Relaxed structures from a DFT study of the aqueous equilibrium [Fe(H2O)6]³⁺ + Br⁻ ⇌ [FeBr(H2O)5]²⁺ + H2O

They can include metastable forms and fragments. Learned potentials proposed many of the starting structures.

A dissolved species (1 Br, 1 Fe, 10 H and 5 O atoms, charge +2, sextet), relaxed in B3LYP-D4 in a continuum of water:
17
pbc="F F F"
Fe 0.138 -0.421 -0.331
Br 1.125 -2.209 -1.562
O -0.806 1.127 0.793
O 0.934 -1.051 1.478
O -0.76 0.495 -1.95
O 1.718 0.926 -0.526
O -1.644 -1.437 0.038
H 0.882 -0.422 2.219
H -2.443 -0.902 0.188
H -1.106 1.394 -1.803
H 1.503 1.79 -0.921
H -1.388 0.851 1.522
H 2.227 1.11 0.283
H 1.821 -1.45 1.512
H -0.342 0.495 -2.829
H -1.632 -2.116 0.736
H -0.226 1.819 1.153

A dissolved species (1 Br, 1 Fe, 12 H and 6 O atoms, charge +2, sextet), relaxed in B3LYP-D4 in a continuum of water:
20
pbc="F F F"
Fe -0.078 -0.245 0.334
Br -0.507 -1.254 2.454
O 0.403 -2.201 -0.588
O 0.26 0.793 -1.456
O -1.791 1.181 0.6
O 2.081 -0.438 0.423
O 0.807 1.593 1.295
O -1.806 -0.966 -0.751
H 0.579 -2.133 -1.543
H 1.172 -2.666 -0.216
H 1.176 0.891 -1.767
H -0.271 0.515 -2.222
H -1.842 1.604 1.474
H -1.726 1.919 -0.031
H 2.529 -0.689 -0.402
H 2.463 0.413 0.7
H 0.449 1.829 2.167
H 0.656 2.379 0.74
H -1.915 -1.931 -0.795
H -2.641 -0.595 -0.417

A dissolved species (1 Br, 1 Fe, 10 H and 5 O atoms, charge +2, sextet), relaxed in B3LYP-D4 in a continuum of water:
17
pbc="F F F"
Fe -0.524 0.093 -0.173
Br -2.674 0.562 -1.088
O 0.494 0.859 -1.8
O -0.359 -1.828 -0.966
O -0.298 1.9 0.84
O -1.242 -0.727 1.582
O 1.399 -0.338 0.649
H 1.453 0.991 -1.701
H 0.152 1.622 -2.298
H -0.031 -2.514 -0.358
H 0.166 -1.912 -1.782
H -0.214 1.839 1.808
H 0.427 2.474 0.536
H -2.075 -1.229 1.594
H -0.603 -1.227 2.121
H 1.954 -0.984 0.179
H 1.974 0.418 0.859

A dissolved species (1 Br, 1 Fe, 10 H and 5 O atoms, charge +2, sextet), relaxed in B3LYP-D4 in a continuum of water:
17
pbc="F F F"
Fe -0.458 0.145 -0.159
Br -2.621 0.557 -1.067
O 0.534 1.054 -1.739
O -0.226 -1.751 -0.988
O -0.254 1.936 0.877
O -1.149 -0.641 1.636
O 1.474 -0.315 0.61
H 0.174 0.999 -2.641
H 1.488 0.869 -1.808
H -0.933 -2.147 -1.526
H 0.092 -2.453 -0.393
H -0.129 1.877 1.84
H 0.412 2.564 0.545
H -1.976 -1.153 1.659
H -0.497 -1.143 2.156
H 2.077 -0.835 0.052
H 1.992 0.436 0.947

A dissolved species (1 Br, 1 Fe, 10 H and 5 O atoms, charge +2, sextet), relaxed in B3LYP-D4 in a continuum of water:
17
pbc="F F F"
Fe -0.03 0.484 -0.29
Br -0.106 2.689 -1.198
O 0.965 -0.38 -1.906
O 0.063 -1.499 0.503
O 1.771 0.79 0.674
O -1.069 0.913 1.466
O -1.802 -0.158 -1.135
H -1.869 0.38 1.624
H 1.915 -0.555 -1.779
H -0.03 -1.586 1.467
H 2.025 0.149 1.362
H -2.178 -0.986 -0.786
H 2.032 1.671 0.997
H -2.547 0.449 -1.286
H 0.831 -2.04 0.251
H 0.579 -1.202 -2.255
H -0.551 0.882 2.29

A dissolved species (1 Br, 1 Fe, 10 H and 5 O atoms, charge +2, sextet), relaxed in B3LYP-D4 in a continuum of water:
17
pbc="F F F"
Fe 0.178 -0.184 -0.433
Br 0.989 -1.063 -2.494
O -0.602 0.709 1.333
O -1.725 -1 -0.614
O -0.42 1.64 -1.237
O 0.605 -1.83 0.764
O 2.008 0.618 0.12
H -0.478 1.666 1.455
H -0.35 0.291 2.174
H -2.149 -1.06 -1.488
H -2.394 -0.637 -0.006
H -1.312 1.956 -1.005
H -0.305 1.813 -2.187
H -0.154 -2.327 1.117
H 1.216 -1.687 1.508
H 2.064 0.977 1.023
H 2.829 0.118 -0.031

A dissolved species (1 Br, 1 Fe, 10 H and 5 O atoms, charge +2, sextet), relaxed in B3LYP-D4 in a continuum of water:
17
pbc="F F F"
Fe -0.409 0.022 0.291
Br -2.242 0.418 1.76
O -1.043 -1.819 -0.444
O 0.598 1.792 0.734
O 1.282 -0.256 -0.968
O 0.705 -1.069 1.662
O -1.344 0.889 -1.349
H -0.458 -2.581 -0.29
H -1.308 -1.853 -1.38
H 0.208 2.433 1.353
H 1.539 1.714 0.973
H 1.687 0.531 -1.371
H 1.183 -0.91 -1.681
H 0.663 -0.866 2.612
H 1.646 -1.188 1.443
H -0.774 1.089 -2.113
H -1.932 1.655 -1.234

A dissolved species (1 Br, 1 Fe, 10 H and 5 O atoms, charge +2, sextet), relaxed in B3LYP-D4 in a continuum of water:
17
pbc="F F F"
Fe 0.554 0.117 0.103
Br 2.867 0.343 0.652
O -1.492 -0.076 -0.39
O 0.911 -0.76 -1.736
O 0.301 -1.772 0.948
O -0.125 0.994 1.848
O 0.362 1.959 -0.85
H -0.344 -1.832 1.675
H 0.136 1.931 -1.797
H -2.051 -0.843 -0.188
H 1.66 -1.368 -1.867
H -1.072 0.884 2.045
H -0.254 2.59 -0.438
H 0.084 -2.49 0.327
H 0.14 -1.165 -2.171
H -2.03 0.585 -0.854
H 0.352 0.904 2.691

A dissolved species with 12 outer waters (1 Br, 1 Fe, 34 H and 17 O atoms, charge +2, sextet), relaxed in B3LYP-D4 in a continuum of water:
53
pbc="F F F"
Fe -1.086 0.324 -1.012
Br -3.46 0.496 -1.648
O -0.342 0.891 -2.847
O -0.946 -1.642 -1.502
O -1.059 2.32 -0.445
O -1.577 -0.26 0.926
O 0.923 0.32 -0.391
H 0.019 1.822 -2.875
H 0.369 0.302 -3.222
H -0.902 -1.932 -2.461
H -0.333 -2.216 -0.967
H -1.495 2.466 0.431
H -0.145 2.704 -0.353
H -2.399 -0.824 1.014
H -0.856 -0.757 1.423
H 1.536 -0.355 -0.774
H 1.215 0.482 0.542
O 0.603 3.401 -2.91
H 1.362 3.516 -3.501
H 0.936 3.626 -2.02
O -1.928 2.233 2.111
H -2.795 2.456 2.482
H -1.936 1.267 1.93
O -0.659 -2.494 4.61
H -0.06 -3.103 5.072
H -0.843 -1.797 5.26
O 0.619 3.158 2.564
H -0.337 2.918 2.536
H 0.743 3.705 3.354
O 1.504 -0.805 -3.816
H 2.177 -0.506 -4.446
H 1.986 -1.146 -3.023
O 0.312 -1.549 2.239
H 0.938 -0.806 2.39
H 0.011 -1.871 3.124
O 1.365 3.457 -0.08
H 2.023 2.747 -0.149
H 1.192 3.534 0.888
O 0.726 -3.062 0.037
H 0.622 -2.616 0.917
H 0.592 -4.01 0.184
O 1.802 0.74 2.138
H 2.767 0.809 2.202
H 1.444 1.624 2.404
O 2.497 -1.636 -1.422
H 2.015 -2.333 -0.914
H 3.428 -1.695 -1.163
O -0.755 -2.309 -4.051
H 0.123 -1.876 -4.171
H -0.603 -3.253 -4.207
O -3.746 -1.766 1.26
H -3.563 -2.485 1.886
H -4.024 -2.215 0.446
